Tetragonal Hf4PbGeAs6 from first principles

This crystal was derived from Hf2GeAs3 (P-4m2; itself a constructed crystal) by replacing 50% of the Ge by Pb in an ordered pattern.

How was it computed?
r2SCAN: meta-GGA DFT (our DFT code), gave the structure
HSE06: hybrid DFT (our DFT code), relaxed for itself
PBEsol: plane-wave DFT (our DFT code), relaxed for itself

Computing times, on virtual CPUs of a shared AMD EPYC server
Method | k-points | One run
r2SCAN (our DFT code) | 6×6×6 | 2.4 min on 1 CPU
PBEsol (our DFT code) | 6×6×6 | 87 s on 1 CPU
LAK (VASP) | 6×6×6 | not given
HSE06 (our DFT code) | 6×6×6 | 96 s on 12 CPUs
HISS (our DFT code) | 6×6×6 | 1.9 min on 12 CPUs
One run is the wall time to compute the 12-atom cell from scratch, at fixed geometry with those k-points, plus any analysis of its bands, orbitals and charges, which differs between methods.

HSE06 tends to make a metal's bands too wide and its moments too large, so a GGA is often nearer to measurement. The density of states is a broadened average over interpolated bands, and can be 20% or more from the value at the Fermi level itself.

Where are the atoms?
The crystal is tetragonal (I-42m). Its primitive cell in fractional coordinates:
a, b, c = 5.38, 5.38, 9.035 Å; α, β, γ = 107.32°, 107.32°, 90°
Pb 0 0 0
Ge 0.5 0.5 0
As 0 0.5 0
As 0.5 0 0
As 0.5654 0.0559 0.6213
As 0.0559 0.5654 0.6213
As 0.9441 0.9441 0.3787
As 0.4346 0.4346 0.3787
Hf 0.3989 0.8788 0.2777
Hf 0.8788 0.3989 0.2777
Hf 0.1212 0.1212 0.7223
Hf 0.6011 0.6011 0.7223

What does the calculation predict?
Property | r2SCAN | HSE06 | PBEsol
Formation energy (eV/atom) | −0.647 | −0.662 | −0.610
Volume per atom (Å³) | 19.77 | 19.64 | 19.26
Bulk modulus (GPa) | n/a | 114 | 115
Density of states within 0.4 eV of E_F (states/eV per atom) | 0.38 | 0.35 | 0.39
Shear modulus (GPa) | n/a | n/a | 48

It has no band gap in r2SCAN, and the states at the Fermi level are mainly As p and Hf d. It has none in HSE06 or HISS either.

What is known of its stability?
At 0 K, r2SCAN finds no imaginary vibration at the zone centre. Its r2SCAN energy of mixing from Hf2GeAs3 and Hf2PbAs3 in the P-4m2 structure is +22 meV/atom.